Relaxed surfaces of Li2SnN2 (I-42d)

Miller indices refer to the conventional cell with roughly a = 5.5 Å, c = 7.7 Å. A slab's termination, or an adsorbate's site, needn't be the most stable one. Unless it was free, the lattice is the bulk crystal's, which may come from another functional.

A (101) slab (24 Li, 24 N and 12 Sn atoms), relaxed in r2SCAN:
60
Lattice="5.6539 0 0 0 9.2948 0 0 0 27.7428" pbc="T T F"
Li 4.4 0.65 6.963
Li 2.525 3.102 7.153
N 4.281 2.5 7.395
Li 4.934 4.408 7.538
N 4.24 8.639 8.399
N 1.329 3.965 8.461
Sn 0.005 2.398 8.904
Li 3.179 1.052 9.061
Sn 3.113 7.121 9.054
N 4.159 5.443 9.407
Li 0.492 5.506 9.375
N 1.276 0.914 9.559
Sn 2.862 3.849 9.891
Sn 0.078 8.618 9.879
N 1.447 7.073 10.202
N 4.278 2.463 10.487
Li 1.546 1.732 11.377
Li 4.439 6.27 11.392
N 1.692 3.821 11.628
Li 5.347 3.778 11.641
N 4.526 8.334 11.565
Li 2.518 8.538 11.586
Li 4.336 1.192 11.943
Li 1.544 5.846 11.916
N 1.476 0.46 12.929
N 4.337 5.104 12.939
Sn 2.932 3.623 13.286
Sn 0.065 8.266 13.289
N 1.295 6.693 13.831
Li 0.461 2.044 13.873
N 4.122 2.019 13.912
Li 3.288 6.668 13.869
Sn 2.892 0.446 14.454
Sn 0.105 5.09 14.457
N 1.51 3.609 14.804
N 4.303 8.253 14.814
Li 4.371 2.867 15.827
Li 1.509 7.521 15.8
Li 2.521 4.935 16.102
N 4.519 4.892 16.115
Li 5.345 0.175 16.157
N 1.699 0.379 16.178
Li 1.612 2.443 16.35
Li 4.373 6.981 16.366
N 1.451 6.249 17.256
N 4.274 1.64 17.541
Sn 2.905 0.094 17.864
Sn 0.035 4.863 17.852
N 4.103 7.799 18.184
N 1.332 3.27 18.335
Li 3.319 3.207 18.367
Sn 0.286 1.591 18.689
Li 0.352 7.66 18.681
Sn 2.832 6.315 18.839
N 1.413 0.073 19.344
N 4.156 4.748 19.281
Li 2.107 4.305 20.205
N 1.454 6.213 20.348
Li 5.352 5.611 20.59
Li 1.573 8.063 20.78

A (112) slab (16 Li, 16 N and 8 Sn atoms), relaxed in r2SCAN with the first 16 atoms held:
40
Lattice="5.4397 0 0 0 7.9959 0 0 0 25.1242" pbc="T T F"
N 5.149 6.136 10.621
N 2.429 7.857 10.621
N 5.353 1.86 10.81
N 2.634 4.137 10.81
Li 3.468 1.275 11.58
Li 0.748 4.722 11.58
Li 4.533 6.721 12.562
Li 1.813 7.272 12.562
Sn 0.655 1.999 12.749
Sn 3.375 3.998 12.749
N 2.648 2.138 13.332
N 5.368 3.859 13.332
N 0.132 0.139 13.521
N 2.852 5.858 13.521
Li 3.687 0.724 14.291
Li 0.967 5.273 14.291
Li 0.955 6.937 7.195
Sn 2.937 4.109 7.368
Sn 0.251 2.075 7.763
N 2.241 2.262 8.002
N 4.863 3.875 8.011
N 5.168 0.163 8.078
N 2.258 5.879 8.157
Li 3.168 0.447 8.428
Li 0.502 5.203 8.943
Li 4.243 3.255 9.944
Li 1.725 2.636 10.03
Sn 3.147 6 10.065
Sn 0.428 7.979 10.085
Li 4.569 3.137 15.08
Sn 0.811 0.044 15.54
Sn 3.575 5.959 15.512
Li 1.884 2.697 15.648
N 2.812 7.855 15.912
N 0.135 6.133 15.961
N 0.023 1.818 16.312
N 3.022 4.153 16.308
Li 1.405 5.061 16.944
Li 4.03 0.688 17.042
Li 4.441 3.245 17.26

A (103) slab (40 Li, 40 N and 20 Sn atoms), relaxed in r2SCAN:
100
Lattice="5.6539 0 0 0 18.4967 0 0 0 25.5553" pbc="T T F"
Li 2.977 1.499 6.928
Li 1.43 6.202 6.969
Li 0.043 17.992 7.025
N 1.196 0.956 7.145
Li 4.542 15.14 7.155
Sn 0.224 2.636 7.515
N 1.189 4.408 7.646
N 4.479 13.347 7.77
N 1.321 7.74 8.084
Li 1.6 9.64 8.13
N 4.58 16.849 8.062
N 4.071 2.24 8.417
Li 2.693 16.945 8.352
Li 5.154 8.02 8.526
Sn 2.747 3.811 8.898
N 1.852 11.409 9.015
Li 1.583 0.824 9.092
Li 0.131 5.539 9.078
Sn 0.179 12.588 9.096
Sn 3.004 13.16 9.113
Li 4.341 0.285 9.231
N 3.836 5.441 9.424
Li 3.683 10.374 9.525
Sn 2.555 7.099 9.57
N 1.331 14.289 9.578
Sn 0.094 16.072 9.555
N 1.553 17.513 9.919
N 3.999 8.558 10.094
N 1.481 2.685 10.194
Li 5.112 2.739 10.355
N 4.374 12.049 10.539
N 1.228 6.351 11.005
Li 2.089 11.246 11.065
N 4.538 15.499 11.124
Sn 2.991 16.878 11.288
Li 4.123 5.214 11.401
Sn 5.477 7.805 11.397
Li 0.33 0.036 11.472
N 3.999 0.212 11.462
Li 1.3 4.463 11.572
Li 1.408 14.302 11.637
Sn 2.622 1.768 11.672
Li 2.97 9.092 11.868
N 0.992 9.462 11.934
Li 4.345 13.701 11.9
N 3.921 3.314 12.159
Sn 5.387 11.062 12.18
N 1.189 12.528 12.517
Li 2.219 6.813 12.778
N 4.229 6.813 12.778
N 1.817 16.062 12.778
Li 5.514 16.062 12.778
N 1.189 1.099 13.039
Sn 5.387 2.564 13.375
N 3.921 10.313 13.396
N 0.992 4.165 13.621
Li 2.97 4.535 13.687
Li 4.345 18.422 13.656
Sn 2.622 11.859 13.884
Li 1.408 17.822 13.918
Li 1.3 9.163 13.983
N 3.999 13.414 14.094
Li 0.33 13.591 14.083
Sn 5.477 5.821 14.159
Li 4.123 8.413 14.154
Sn 2.991 15.245 14.267
N 4.538 16.624 14.431
Li 2.089 2.38 14.49
N 1.228 7.276 14.55
N 4.374 1.578 15.016
Li 5.112 10.887 15.201
N 1.481 10.942 15.361
N 3.999 5.069 15.461
N 1.553 14.61 15.636
Li 3.683 3.253 16.03
Sn 2.555 6.528 15.985
Sn 0.094 16.051 16.001
N 1.331 17.834 15.978
N 3.836 8.186 16.131
Li 4.341 13.342 16.324
Sn 3.004 0.466 16.442
Sn 0.179 1.038 16.46
N 1.852 2.217 16.54
Li 0.131 8.087 16.477
Li 1.583 12.803 16.463
Sn 2.747 9.816 16.658
Li 5.154 5.607 17.029
N 4.071 11.386 17.138
Li 2.693 15.179 17.203
Li 1.6 3.987 17.426
N 1.321 5.887 17.471
N 4.58 15.274 17.494
N 4.479 0.28 17.785
N 1.189 9.219 17.909
Sn 0.224 10.991 18.041
N 1.196 12.67 18.41
Li 4.542 16.983 18.4
Li 0.043 14.132 18.531
Li 1.43 7.424 18.586
Li 2.977 12.128 18.627
